Relaxed point defects in YAl7N8 (Cm)

Each is one defect in a periodic cell, named by the atoms that it adds and removes. Nearby atoms may have rearranged, and its site needn't be the most stable one. Unless it was free, the lattice is the bulk crystal's, which may come from another functional.

One interstitial N atom (Al28N33Y4, charge -2, atomic moments summing to 0.8 μB), loosely relaxed in r2SCAN:
65
Lattice="-5.0441 6.3774 5.5568 5.0441 6.3774 -5.5568 -5.1375 6.3774 -5.5602" pbc="T T T"
Al -0.079 11.088 -8.318
N -0.799 9.551 -7.52
Al -2.676 9.53 -7.368
Al -2.507 12.724 -7.406
N -0.596 12.718 -7.428
Al -2.744 15.836 -7.244
N -4.028 15.011 -5.95
N -2.783 12.65 -5.55
Y -5.108 19.022 -5.583
N -2.921 6.406 -5.466
N 1.955 6.378 -5.539
N -3.168 9.545 -5.481
Y 0.005 9.545 -5.532
N 2.188 9.543 -5.544
Al -5.176 9.564 -5.482
Al -0.17 12.714 -5.491
Y -4.995 12.886 -5.484
Al -0.006 6.427 -5.434
Al -2.586 14.412 -4.681
Al 2.592 7.961 -4.585
N -5.721 8.04 -4.548
Al -2.545 7.973 -4.515
N -5.776 11.051 -4.511
Al -2.534 11.128 -4.549
N -0.672 11.235 -4.473
N -5.84 17.344 -4.469
N -0.489 5.04 -4.368
N -0.674 7.864 -4.425
N -6.064 14.359 -4.331
N 1.938 7.872 -2.828
Al -5.134 7.965 -2.78
Al -5.173 11.094 -2.765
N -3.266 11.147 -2.756
N -3.248 14.374 -2.774
N -3.186 4.783 -2.688
N 1.911 4.766 -2.683
N -3.227 7.959 -2.715
Al -0.077 11.167 -2.743
Al -5.191 14.358 -2.729
Al 0.012 4.848 -2.643
Al -0.002 7.977 -2.648
N -5.835 9.507 -2.067
N -0.798 12.739 -2.006
Al -2.487 3.182 -1.857
N -0.752 6.396 -1.891
Al -2.617 9.567 -1.875
N -0.771 9.614 -1.926
Al -2.66 12.753 -1.888
N -0.572 3.188 -1.826
Al -2.637 6.38 -1.76
Al -7.578 12.709 -1.764
N -5.656 12.719 -1.763
Al -0.509 9.408 0.048
N -2.914 9.531 0.027
Y -5.198 9.616 0.008
N -3.224 6.307 0.079
N -7.437 9.814 0.201
Al -2.505 4.751 1.03
Al -2.574 11.133 1.026
N -5.665 7.806 1.078
Al -2.72 7.885 1.073
Al -7.407 11.337 1.14
Al -5.121 7.919 2.829
N -3.181 4.761 2.899
N -3.227 7.897 2.945

One interstitial Y atom (Al28N32Y5, charge +3), loosely relaxed in r2SCAN:
65
Lattice="-5.0441 6.3774 5.5568 5.0441 6.3774 -5.5568 -5.1375 6.3774 -5.5602" pbc="T T T"
Y -0.051 12.626 -10.996
Al -1.18 11.24 -8.208
N -0.993 9.566 -7.53
N -0.702 12.803 -7.337
Al -2.975 9.564 -7.219
Al -2.613 13 -7.236
N 1.942 6.496 -5.552
Y 0.087 9.565 -5.645
Al 0.014 6.497 -5.523
N 2.292 9.565 -5.521
Al 0.013 12.633 -5.522
N -2.883 6.318 -5.421
N -3.173 9.565 -5.363
N -2.883 12.811 -5.421
Y -5.094 12.88 -5.438
N -2.608 15.942 -5.391
Al -5.112 9.565 -5.337
N -0.645 7.904 -4.498
N -5.729 8.038 -4.488
Al -2.511 7.953 -4.526
Al 2.596 8.012 -4.527
N -5.73 11.091 -4.488
Al -2.51 11.176 -4.525
N -0.645 11.225 -4.497
Al -2.148 14.215 -4.479
N -6.048 14.529 -4.447
N -6.05 17.358 -4.448
Y -4.203 15.948 -3.685
Al -5.097 7.955 -2.766
Al -5.098 11.173 -2.765
N -2.801 4.68 -2.721
N -3.197 7.91 -2.733
Al -0.042 7.993 -2.741
N 1.877 8.031 -2.702
Al -0.042 11.137 -2.741
N -3.197 11.22 -2.733
Al -6.219 14.268 -2.65
N -2.811 14.451 -2.721
Al 0.075 4.904 -2.638
N 2.021 4.921 -2.609
N -5.758 9.564 -2.114
Al -2.66 9.565 -2.02
N -0.644 6.435 -1.92
N -0.728 9.565 -1.855
N -0.646 12.696 -1.922
N -0.199 3.186 -1.757
Al -2.532 6.329 -1.837
Al -7.626 9.565 -1.822
N -5.745 12.704 -1.78
Al -2.534 12.802 -1.838
Al -2.126 3.187 -1.713
Al -7.656 12.509 -1.68
Y -5.205 9.562 -0.064
N -2.97 9.564 -0.053
N -3.102 6.259 0.006
Al -1.114 9.566 -0.047
Al -2.449 4.741 1.029
Al -2.876 7.861 0.959
Al -2.886 11.269 0.959
N -5.303 7.751 1.109
Al -7.188 11.292 1.076
N -5.296 11.377 1.106
N -3.166 4.722 2.855
Al -4.966 7.847 2.918
N -3.022 7.831 2.946

One interstitial Y atom (Al28N32Y5, charge +2, atomic moments summing to 0.6 μB), loosely relaxed in r2SCAN:
65
Lattice="-5.0441 6.3774 5.5568 5.0441 6.3774 -5.5568 -5.1375 6.3774 -5.5602" pbc="T T T"
Y -0.047 12.61 -10.979
Al -1.153 11.203 -8.219
N -1.064 9.539 -7.493
N -0.689 12.792 -7.365
Al -2.597 12.974 -7.266
Al -3.024 9.563 -7.211
Y 0.11 9.562 -5.67
N 1.943 6.507 -5.555
Al 0.016 6.505 -5.526
N 2.319 9.579 -5.516
Al -0.033 12.631 -5.524
N -2.808 12.768 -5.454
N -2.876 6.318 -5.408
Y -5.019 12.96 -5.4
Al -5.114 9.584 -5.325
N -3.182 9.561 -5.344
N -0.633 7.916 -4.497
N -5.721 8.039 -4.495
Al -2.502 7.954 -4.525
Al 2.606 8.016 -4.534
N -5.714 11.137 -4.5
Al -2.492 11.162 -4.529
N -0.629 11.195 -4.493
Al -2.227 14.251 -4.503
N -6.091 17.349 -4.47
N -6.154 14.516 -4.439
Y -4.246 15.907 -3.68
Al -5.081 7.946 -2.775
Al -5.091 11.188 -2.773
N -2.702 4.68 -2.72
N -3.182 7.902 -2.734
Al -0.033 8 -2.736
N 1.891 8.033 -2.705
Al -0.032 11.121 -2.737
N -3.19 11.232 -2.738
N -2.74 14.457 -2.683
Al 0.058 4.921 -2.623
N 2.016 4.919 -2.615
Al -6.279 14.27 -2.65
N -5.731 9.564 -2.14
Al -2.673 9.567 -2.023
N -0.617 6.463 -1.878
N -0.63 12.668 -1.905
Al -2.511 6.323 -1.824
Al -7.601 9.569 -1.829
N -0.735 9.56 -1.849
N -5.755 12.709 -1.781
Al -2.512 12.806 -1.832
Al -2.099 3.197 -1.715
N -0.167 3.189 -1.743
Al -7.671 12.498 -1.668
Y -5.234 9.564 -0.067
N -3.003 9.566 -0.075
N -3.146 6.25 -0.003
Al -1.15 9.551 -0.042
N -7.606 9.622 0.13
Al -2.436 4.767 1.017
Al -2.933 7.85 0.96
Al -2.92 11.269 0.961
N -5.33 7.752 1.106
Al -7.178 11.276 1.075
N -5.262 11.392 1.109
N -3.156 4.717 2.847
Al -5.005 7.838 2.919
N -3.068 7.805 2.964

One interstitial Al atom (Al29N32Y4, charge +3), loosely relaxed in r2SCAN:
65
Lattice="-5.0441 6.3774 5.5568 5.0441 6.3774 -5.5568 -5.1375 6.3774 -5.5602" pbc="T T T"
Al -0.013 11.21 -8.259
N -0.889 9.565 -7.617
Al -2.516 12.763 -7.377
N -0.607 12.757 -7.373
Al -2.66 15.943 -7.43
Al -2.887 9.566 -7.165
N 1.869 6.495 -5.555
Y -0.03 9.565 -5.588
Al -5.044 15.941 -5.57
N -2.929 6.394 -5.517
Al -0.143 6.422 -5.483
N 2.169 9.565 -5.534
N -2.928 12.737 -5.517
Al -0.143 12.709 -5.484
Y -5.119 12.781 -5.54
N -3.122 15.943 -5.508
Y -5.119 19.105 -5.539
Al -5.225 9.565 -5.419
N -3.224 9.565 -5.375
Al -2.511 14.324 -4.554
N -0.699 7.881 -4.469
Al -2.563 7.963 -4.48
Al 2.543 8.019 -4.538
N -5.771 8.066 -4.471
N -5.771 11.064 -4.471
Al -2.563 11.168 -4.48
N -0.698 11.249 -4.47
N -5.858 14.53 -4.443
N -5.86 17.353 -4.445
Al -6.801 15.941 -3.689
N 1.942 4.742 -2.76
Al -0.022 11.198 -2.75
N -3.178 4.746 -2.741
Al -0.034 4.808 -2.741
Al -0.022 7.933 -2.749
N 1.893 7.93 -2.722
Al -5.116 8.009 -2.736
Al -5.116 11.122 -2.737
Al -5.056 14.297 -2.702
N -3.176 14.384 -2.741
N -3.189 7.998 -2.649
N -3.189 11.133 -2.649
N -0.723 6.365 -1.986
N -5.848 9.565 -2.028
N -0.722 12.766 -1.986
Al -2.601 6.352 -1.856
Al -2.6 12.778 -1.855
Al -2.445 3.188 -1.82
N -0.503 3.188 -1.8
Al -2.448 9.565 -1.782
N -0.538 9.566 -1.798
Al -7.559 12.745 -1.819
N -5.651 12.75 -1.815
N -3.175 6.258 0.001
Y -5.107 9.565 -0.033
N -2.874 9.565 0.194
Al -2.714 7.751 0.907
Al -2.711 11.38 0.908
Al -2.502 4.734 1.019
Al -7.556 11.184 1.003
N -5.678 7.829 1.071
N -5.68 11.301 1.071
N -3.15 4.824 2.834
Al -5.077 7.945 2.816
N -3.101 8.011 2.796

One interstitial Al atom (Al29N32Y4, charge +2, atomic moments summing to 0.5 μB), loosely relaxed in r2SCAN:
65
Lattice="-5.0441 6.3774 5.5568 5.0441 6.3774 -5.5568 -5.1375 6.3774 -5.5602" pbc="T T T"
Al -0.036 11.24 -8.248
N -0.895 9.566 -7.625
Al -2.518 12.756 -7.357
Al -2.627 15.934 -7.445
N -0.608 12.771 -7.335
Al -2.88 9.564 -7.188
Al -4.936 16.144 -5.666
Y -0.042 9.569 -5.59
Y -5.12 12.84 -5.552
Y -5.089 19.063 -5.566
N -2.88 6.421 -5.53
Al -0.166 6.417 -5.49
N 1.835 6.496 -5.55
N 2.158 9.566 -5.537
N -2.924 12.712 -5.501
Al -0.124 12.694 -5.453
N -2.997 15.867 -5.513
Al -5.223 9.561 -5.42
N -3.215 9.563 -5.384
N -0.688 7.881 -4.474
Al -2.554 7.965 -4.489
Al 2.545 8.009 -4.542
N -5.779 8.066 -4.468
N -5.756 11.083 -4.497
Al -2.551 11.159 -4.472
Al -2.49 14.282 -4.54
N -5.843 14.555 -4.46
N -0.68 11.236 -4.434
N -5.962 17.447 -4.367
Al -6.723 15.95 -3.737
N -3.2 4.743 -2.754
Al -0.03 7.914 -2.754
Al -5.11 11.125 -2.756
Al -0.059 4.799 -2.735
N 1.885 4.77 -2.704
N 1.897 7.92 -2.717
Al -5.118 8.003 -2.748
N -3.201 7.991 -2.663
Al -0.01 11.17 -2.678
Al -5.055 14.297 -2.723
N -3.179 14.377 -2.733
N -3.192 11.12 -2.649
N -0.75 6.351 -1.996
N -5.819 9.57 -2.046
N -0.754 12.772 -1.992
Al -2.615 6.352 -1.864
Al -2.459 3.182 -1.823
N -0.527 3.177 -1.802
Al -2.464 9.55 -1.773
N -0.578 9.497 -1.835
Al -7.551 12.74 -1.827
N -5.643 12.751 -1.835
Al -2.616 12.764 -1.84
N -3.167 6.263 0
Y -5.14 9.557 -0.016
N -2.9 9.573 0.223
Al -2.723 7.762 0.925
Al -2.488 4.736 1.009
Al -7.581 11.174 0.963
Al -2.755 11.399 0.962
N -5.657 7.805 1.086
N -5.691 11.302 1.073
N -3.122 4.813 2.817
Al -5.082 7.936 2.824
N -3.119 7.986 2.818

N in place of one Y atom (Al28N33Y3, charge +2), loosely relaxed in r2SCAN:
64
Lattice="-5.0441 6.3774 5.5568 5.0441 6.3774 -5.5568 -5.1375 6.3774 -5.5602" pbc="T T T"
Al -0.037 11.249 -8.319
N -0.768 9.677 -7.642
Al -2.645 9.619 -7.443
Al -2.55 12.755 -7.363
Al -2.645 15.89 -7.443
N -0.606 12.755 -7.304
Al -5.08 9.498 -5.565
Al -5.081 16.012 -5.565
N -5.103 6.377 -5.491
N -3.513 6.378 -5.503
Al -0.119 6.377 -5.511
N 1.818 6.378 -5.5
N 2.14 9.502 -5.502
N -3.119 9.592 -5.519
Y -0.102 9.604 -5.545
N -2.983 12.755 -5.509
N -3.119 15.918 -5.519
N -5.594 7.646 -4.754
N -5.596 17.863 -4.753
Al 2.537 7.887 -4.613
N -0.81 7.815 -4.541
Al -2.682 7.984 -4.54
N -5.73 10.892 -4.498
Al -2.551 11.209 -4.5
Al -2.551 14.301 -4.5
N -5.729 14.618 -4.499
N -0.663 11.332 -4.318
Al -0.049 4.838 -2.795
N 1.912 4.835 -2.787
Al -5.081 7.883 -2.763
Al -0.049 7.916 -2.794
N 1.912 7.919 -2.787
N -3.197 4.761 -2.702
N -3.197 7.994 -2.703
Al -5.122 11.089 -2.742
N -3.17 11.17 -2.668
N -3.17 14.34 -2.668
Al -5.123 14.42 -2.742
Al 0.033 11.159 -2.6
N -5.812 9.455 -2.085
N -0.719 6.377 -1.999
Al -7.698 12.755 -1.855
Al -2.479 3.185 -1.804
N -0.55 3.221 -1.823
Al -2.593 6.377 -1.829
N -0.55 9.533 -1.823
Al -2.479 9.569 -1.805
N -5.757 12.755 -1.82
Al -2.62 12.755 -1.722
N -0.512 12.755 -1.431
Y -0.054 6.377 0.043
Y -5.146 9.528 0.012
N -3.043 6.378 0.095
N -2.904 9.63 0.054
Al -5.061 6.377 0.179
Al -2.508 11.244 0.944
Al -2.476 4.704 1.025
Al -2.476 8.051 1.025
Al -7.728 11.148 1.017
N -5.856 11.316 1.015
N -5.707 7.8 1.238
N -3.124 4.777 2.849
N -3.124 7.979 2.848
Al -5.012 7.973 2.956

N in place of one Y atom (Al28N33Y3, charge -2), loosely relaxed in r2SCAN:
64
Lattice="-5.0441 6.3774 5.5568 5.0441 6.3774 -5.5568 -5.1375 6.3774 -5.5602" pbc="T T T"
Al -0.096 11.14 -8.382
N -0.774 9.556 -7.558
Al -2.643 9.57 -7.415
Al -2.524 12.737 -7.364
Al -2.668 15.907 -7.422
N -0.6 12.724 -7.313
N 1.741 6.34 -5.488
Al -0.392 6.357 -5.494
N 2.092 9.531 -5.523
N -3.124 9.575 -5.502
Y -0.094 9.661 -5.514
N -2.961 12.752 -5.501
N -3.122 15.91 -5.51
Al -5.161 16.027 -5.453
N -5.812 7.835 -4.732
Al -2.565 7.923 -4.59
Al 2.464 7.873 -4.628
N -0.662 7.924 -4.46
N -5.75 10.899 -4.542
Al -2.56 11.187 -4.496
Al -2.537 14.322 -4.505
N -5.753 14.485 -4.504
N -5.748 17.478 -4.524
N -0.694 11.369 -4.291
Al -5.14 7.859 -2.888
Al -0.018 4.831 -2.773
N -3.222 7.971 -2.758
Al -5.124 11.065 -2.798
Al -5.126 14.366 -2.757
N -3.217 4.757 -2.727
N 1.91 4.814 -2.715
N 1.909 7.915 -2.739
Al -0.019 7.959 -2.744
N -3.188 11.132 -2.685
N -3.2 14.367 -2.699
Al -0.033 11.259 -2.526
N -5.842 9.451 -2.125
N -0.751 6.399 -2.019
Al -2.632 6.363 -1.865
N -5.658 12.706 -1.949
Al -2.51 3.211 -1.825
N -0.61 3.293 -1.845
Al -2.485 9.54 -1.819
N -0.559 9.556 -1.787
Al -7.604 12.754 -1.812
Al -2.685 12.765 -1.715
N -0.755 12.858 -1.624
N 0.041 0.872 -0.479
Al -0.008 3.013 -0.043
Y -0.029 6.332 0.004
Y -5.117 9.512 -0.039
N -2.925 9.55 0.023
N -7.596 12.732 0.012
N -3.085 6.354 0.073
Al -5.095 6.391 0.179
Al -2.489 4.706 1.023
Al -2.492 8.004 1.023
Al -7.633 11.177 0.988
Al -2.447 11.198 0.955
N -5.724 11.188 1.09
N -5.698 7.841 1.206
N -3.141 7.956 2.836
N -3.158 4.795 2.853
Al -5.063 7.985 3.024

N in place of one Y atom (Al28N33Y3, charge -4), loosely relaxed in r2SCAN:
64
Lattice="-5.0441 6.3774 5.5568 5.0441 6.3774 -5.5568 -5.1375 6.3774 -5.5602" pbc="T T T"
N -1.106 13.865 -9.747
Al -0.059 11.158 -8.381
N -0.75 9.544 -7.624
Al -2.608 9.595 -7.483
Al -2.469 12.766 -7.406
Al -2.673 15.891 -7.428
N -0.55 12.684 -7.254
Al -4.991 9.579 -5.599
N -3.011 9.696 -5.603
Y -5.096 12.73 -5.567
Al -0.497 6.349 -5.507
Y -0.166 9.547 -5.549
N 2.075 9.497 -5.535
N -2.909 12.768 -5.514
N -3.137 15.887 -5.524
Al -5.141 16 -5.492
N -4.868 8.028 -4.756
Al 2.35 7.83 -4.587
Al -2.943 7.877 -4.611
N -5.764 10.95 -4.551
Al -2.485 11.206 -4.533
Al -2.497 14.332 -4.541
N -5.739 14.464 -4.531
N -5.642 17.438 -4.542
N -0.801 7.865 -4.446
N -0.626 11.299 -4.401
Al -0.002 4.81 -2.784
N 1.94 4.841 -2.769
Al -5.102 7.929 -2.795
Al -5.123 11.074 -2.799
Al -5.098 14.358 -2.79
N -3.186 4.737 -2.704
Al -0.11 7.929 -2.75
N 1.79 7.909 -2.676
N -3.195 11.104 -2.74
N -3.175 14.362 -2.735
N -3.169 7.961 -2.593
Al -0.038 11.238 -2.616
N -0.745 6.336 -1.989
N -5.837 9.522 -2.035
N -5.69 12.724 -1.977
Al -7.63 12.725 -1.862
N -0.754 12.752 -1.899
Al -2.482 3.172 -1.814
N -0.548 3.215 -1.84
Al -2.614 6.342 -1.82
Al -2.459 9.542 -1.815
N -0.557 9.553 -1.811
Al -2.587 12.737 -1.77
Y -5.027 9.579 -0.017
N -2.844 9.59 0.041
N -7.688 12.683 -0.047
N -3.371 12.694 -0.01
N -3.064 6.343 0.097
Al -5.063 6.359 0.145
Al -2.331 11.3 0.917
Al -2.502 4.68 1.001
Al -2.469 8.001 1.005
Al -7.692 11.154 0.975
N -5.663 7.854 1.111
N -5.791 11.189 1.11
N -3.149 4.759 2.812
N -3.141 7.957 2.815
Al -5.08 7.881 2.929

N in place of one Y atom (Al28N33Y3, charge -1, atomic moments summing to 0.7 μB), loosely relaxed in r2SCAN:
64
Lattice="-5.0441 6.3774 5.5568 5.0441 6.3774 -5.5568 -5.1375 6.3774 -5.5602" pbc="T T T"
Al -0.089 11.131 -8.383
N -0.771 9.557 -7.549
Al -2.639 9.568 -7.413
Al -2.525 12.729 -7.368
Al -2.668 15.9 -7.429
N -0.599 12.723 -7.332
Al -5.108 9.48 -5.577
N 1.743 6.327 -5.48
N -2.725 6.361 -5.537
Al -0.305 6.354 -5.487
N 2.106 9.521 -5.513
N -3.123 9.58 -5.492
Y -0.088 9.666 -5.508
N -2.955 12.75 -5.505
N -3.118 15.905 -5.517
Al -5.152 16.027 -5.45
N -5.808 7.805 -4.813
Al -2.56 7.917 -4.588
Al 2.433 7.866 -4.625
N -0.665 7.904 -4.478
N -5.748 10.921 -4.531
Al -2.554 11.197 -4.489
Al -2.544 14.322 -4.512
N -5.753 14.491 -4.493
N -5.742 17.489 -4.532
N -0.688 11.383 -4.282
Al -5.117 7.856 -2.875
Al -0.021 4.826 -2.778
N -3.213 7.972 -2.76
Al -0.024 7.951 -2.751
Al -5.121 11.071 -2.786
N -3.208 4.742 -2.719
N 1.907 4.805 -2.718
N 1.91 7.908 -2.748
N -3.184 11.137 -2.676
Al -5.126 14.367 -2.746
N -3.191 14.353 -2.694
Al -0.009 11.243 -2.538
N -5.84 9.439 -2.15
N -0.748 6.392 -2.02
Al -2.628 6.356 -1.866
N -5.66 12.703 -1.908
Al -2.5 3.197 -1.82
N -0.58 3.259 -1.83
Al -2.485 9.54 -1.812
N -0.557 9.561 -1.788
Al -7.601 12.749 -1.797
Al -2.712 12.759 -1.707
N -0.743 12.905 -1.56
N -0.048 0.872 -0.465
Y -5.132 9.525 -0.052
Y -0.023 6.355 0.001
N -2.933 9.549 0.027
N -3.083 6.352 0.07
Al -5.088 6.392 0.162
Al -2.491 4.712 1.023
Al -2.492 8.002 1.02
Al -7.655 11.182 0.985
Al -2.444 11.179 0.967
N -5.747 11.209 1.08
N -5.701 7.841 1.185
N -3.137 7.948 2.838
N -3.148 4.796 2.854
Al -5.039 8 2.937

N in place of one Y atom (Al28N33Y3, charge -3, atomic moments summing to 0.7 μB), loosely relaxed in r2SCAN:
64
Lattice="-5.0441 6.3774 5.5568 5.0441 6.3774 -5.5568 -5.1375 6.3774 -5.5602" pbc="T T T"
Al -0.072 11.141 -8.373
N -0.745 9.54 -7.606
Al -2.601 9.582 -7.478
Al -2.502 12.738 -7.374
Al -2.681 15.893 -7.428
N -0.574 12.674 -7.254
Al -4.977 9.628 -5.67
N -3.015 9.692 -5.598
Al -0.469 6.365 -5.507
N 2.122 9.477 -5.524
Y -0.128 9.56 -5.545
Y -5.128 12.76 -5.55
N -2.938 12.767 -5.508
N -3.141 15.902 -5.521
Al -5.154 16.029 -5.478
N -4.894 8.055 -4.816
Al 2.372 7.818 -4.599
Al -2.871 7.914 -4.601
N -5.742 10.939 -4.557
Al -2.492 11.208 -4.529
Al -2.513 14.331 -4.534
N -5.753 14.496 -4.512
N -5.699 17.474 -4.528
N -0.797 7.881 -4.448
N -0.632 11.301 -4.4
N -6.031 7.519 -4.249
Al -0.008 4.82 -2.794
N 1.928 4.825 -2.764
Al -0.086 7.936 -2.754
Al -5.118 11.065 -2.8
Al -5.102 14.352 -2.775
N -3.194 4.736 -2.705
Al -5.082 7.873 -2.72
N 1.835 7.899 -2.708
N -3.193 11.096 -2.732
N -3.179 14.353 -2.725
N -3.177 7.951 -2.614
Al -0.039 11.241 -2.615
N -5.844 9.485 -2.069
N -0.732 6.349 -1.995
N -5.694 12.709 -1.957
N -0.551 3.224 -1.874
N -0.745 12.757 -1.892
Al -2.478 3.165 -1.825
Al -2.6 6.334 -1.825
Al -2.465 9.538 -1.812
N -0.556 9.55 -1.802
Al -7.644 12.726 -1.848
Al -2.576 12.729 -1.768
Y -5.071 9.578 -0.026
N -2.885 9.566 0.035
N -7.742 12.711 -0.03
N -3.33 12.686 0.015
N -3.058 6.335 0.092
Al -5.065 6.358 0.15
Al -2.395 11.223 0.926
Al -2.485 4.678 1.005
Al -2.484 7.998 1.013
Al -7.688 11.172 0.977
N -5.675 7.85 1.104
N -5.791 11.217 1.096
N -3.146 4.757 2.812
N -3.146 7.953 2.82
Al -5.082 7.88 2.916

N in place of one Al atom (Al27N33Y4, charge +2), loosely relaxed in r2SCAN:
64
Lattice="-5.0441 6.3774 5.5568 5.0441 6.3774 -5.5568 -5.1375 6.3774 -5.5602" pbc="T T T"
Y -0.145 12.81 -10.941
Al -0.103 11.042 -8.27
N -0.813 9.473 -7.559
Al -2.665 9.558 -7.42
Al -2.75 15.883 -7.42
Al -2.438 12.693 -7.316
N -0.58 12.482 -7.208
Y -0.038 9.634 -5.573
N -3.005 6.368 -5.498
N 2.195 9.542 -5.47
N -3.147 9.614 -5.523
Al -5.08 9.706 -5.54
N -2.961 12.76 -5.482
Al -5.15 15.927 -5.453
N -3.079 15.924 -5.526
Al -0.053 6.384 -5.45
N 2.006 6.421 -5.428
Al -0.094 12.709 -5.415
Al -2.579 7.996 -4.67
N -0.723 7.875 -4.494
N -5.726 11.095 -4.486
Al -2.523 11.212 -4.516
Al -2.54 14.305 -4.506
N -5.756 14.449 -4.482
N -5.777 17.372 -4.468
Al 2.485 8.017 -4.434
N -0.675 11.275 -4.364
N -5.628 8.293 -4.223
N -4.975 8.654 -3.094
N -3.657 8.358 -2.925
Al -0.066 4.814 -2.773
Al -0.104 7.937 -2.754
Al -5.032 11.285 -2.796
N -3.212 4.651 -2.73
N 1.857 4.812 -2.69
N 1.857 7.895 -2.662
N -3.165 11.209 -2.676
Al -0.015 11.191 -2.665
Al -5.115 14.342 -2.739
N -3.185 14.351 -2.686
N -5.654 9.449 -2.248
N -0.935 6.392 -2.074
N -0.68 12.759 -1.877
Al -2.466 3.129 -1.792
N -0.548 3.182 -1.788
N -0.599 9.537 -1.783
Al -7.593 12.739 -1.79
N -5.655 12.722 -1.771
Al -2.56 12.794 -1.783
Al -2.749 6.149 -1.722
Al -2.507 9.702 -1.742
Y 0.003 6.425 -0.104
Y -5.143 9.487 -0.065
N -3.121 6.35 0.118
N -2.96 9.559 0.067
Al -2.503 7.976 1.04
Al -7.584 11.166 1.016
N -5.698 11.254 1.032
Al -2.473 4.765 1.054
N -5.708 7.83 1.128
Al -2.528 11.127 1.06
Al -5.039 7.919 2.849
N -3.11 4.764 2.875
N -3.136 7.919 2.857

N in place of one Al atom (Al27N33Y4, charge -2), loosely relaxed in r2SCAN:
64
Lattice="-5.0441 6.3774 5.5568 5.0441 6.3774 -5.5568 -5.1375 6.3774 -5.5602" pbc="T T T"
Al -0.066 11.155 -8.29
N -0.811 9.589 -7.608
Al -2.729 9.664 -7.442
N -0.66 12.74 -7.355
Al -2.559 12.78 -7.371
Al -2.731 15.972 -7.377
N -3.338 10.019 -5.705
N -2.608 6.353 -5.53
N 1.972 6.355 -5.537
Y -4.838 6.526 -5.493
Y -0.547 9.354 -5.469
Al -5.155 9.63 -5.482
N 1.882 9.552 -5.505
Y -5.139 12.681 -5.539
Al -0.095 12.717 -5.456
N -2.961 12.89 -5.518
Al -5.206 15.985 -5.477
N -3.204 15.996 -5.485
N -1.974 7.611 -5.003
Al 2.466 8.004 -4.58
Al -2.603 11.283 -4.559
N -0.542 7.468 -4.462
N -5.82 8.14 -4.49
N -5.912 11.01 -4.458
Al -2.556 14.411 -4.541
N -5.73 14.47 -4.494
N -5.673 17.534 -4.513
N -0.724 11.287 -4.448
Al -0.042 4.787 -2.764
N 1.885 4.889 -2.794
Al -5.157 11.105 -2.771
Al -5.082 14.41 -2.757
N -3.19 4.79 -2.71
Al -0.061 7.859 -2.722
Al -5.179 8.034 -2.72
N 1.856 7.958 -2.722
N -3.214 11.165 -2.714
Al -0.052 11.21 -2.723
N -3.175 14.397 -2.713
N -3.415 8.065 -2.252
N -0.8 6.327 -1.963
N -5.934 9.603 -1.992
N -0.561 9.54 -1.863
Al -7.48 12.785 -1.865
N -5.58 12.759 -1.885
N -0.697 12.765 -1.901
Al -2.573 3.213 -1.755
N -0.635 3.187 -1.799
Al -2.686 6.433 -1.786
Al -2.476 9.567 -1.815
Al -2.577 12.772 -1.827
Y -4.911 9.396 -0.112
Al -4.99 12.557 -0.006
N -3.146 6.372 0.139
N -2.739 9.628 0.098
Al -2.642 4.727 1.025
Al -2.461 7.994 1.038
Al -7.487 11.128 1.045
N -5.622 11.086 1.023
Al -2.416 11.222 1
N -5.73 7.836 1.102
Al -5.104 7.956 2.838
N -3.194 4.846 2.884
N -3.158 7.978 2.86

N in place of one Al atom (Al27N33Y4, charge -4), loosely relaxed in r2SCAN:
64
Lattice="-5.0441 6.3774 5.5568 5.0441 6.3774 -5.5568 -5.1375 6.3774 -5.5602" pbc="T T T"
Al -0.086 11.128 -8.248
N -0.847 9.54 -7.601
Al -2.738 9.637 -7.45
N -0.683 12.705 -7.355
Al -2.564 12.762 -7.378
Al -2.764 15.955 -7.336
N -3.355 9.968 -5.741
Y -5.106 12.684 -5.592
N 2.27 6.365 -5.531
Y -5.008 6.489 -5.538
Y -0.25 9.483 -5.499
N 2.03 9.547 -5.525
Al -5.153 9.62 -5.491
N -2.936 12.843 -5.525
N -3.296 15.864 -5.468
Al 2.479 7.959 -4.568
Al -2.562 11.218 -4.622
Al -2.534 14.378 -4.572
N -0.288 7.579 -4.539
N -5.779 8.177 -4.45
N -5.858 11.032 -4.482
N -0.689 11.37 -4.491
N -5.729 14.381 -4.456
N -5.626 17.502 -4.435
N -1.396 8.547 -3.911
Al -0.081 4.826 -2.815
N 1.855 4.879 -2.795
Al -5.164 11.102 -2.777
N -3.197 11.105 -2.783
Al -0.044 11.2 -2.756
N -3.226 4.744 -2.664
Al -5.239 8.031 -2.68
Al -0.033 7.965 -2.747
N 1.901 7.953 -2.682
Al -5.109 14.347 -2.731
N -3.177 14.344 -2.715
Al -2.297 9.351 -2.329
N -3.525 8.024 -2.102
N -0.806 6.377 -2.012
N -5.958 9.628 -1.962
Al -7.653 12.698 -1.958
N -0.671 12.791 -2.025
N -5.722 12.725 -1.907
Al -2.531 3.168 -1.781
N -0.623 3.189 -1.835
Al -2.686 6.411 -1.779
Al -2.55 12.711 -1.815
N -0.475 9.643 -1.727
Y -4.762 9.567 -0.161
N -7.86 12.476 -0.127
Al -5.977 12.615 0.022
N -3.115 6.333 0.137
Al -5.106 6.417 0.067
Al -0.207 9.572 0.132
N -2.627 9.596 0.202
Al -2.571 4.713 1
N -5.681 7.944 1.003
Al -2.454 7.961 1.04
Al -7.709 10.995 1.025
Al -2.378 11.228 1.013
N -5.828 11.075 1.051
N -3.205 4.767 2.779
Al -5.097 7.983 2.763
N -3.183 7.953 2.839
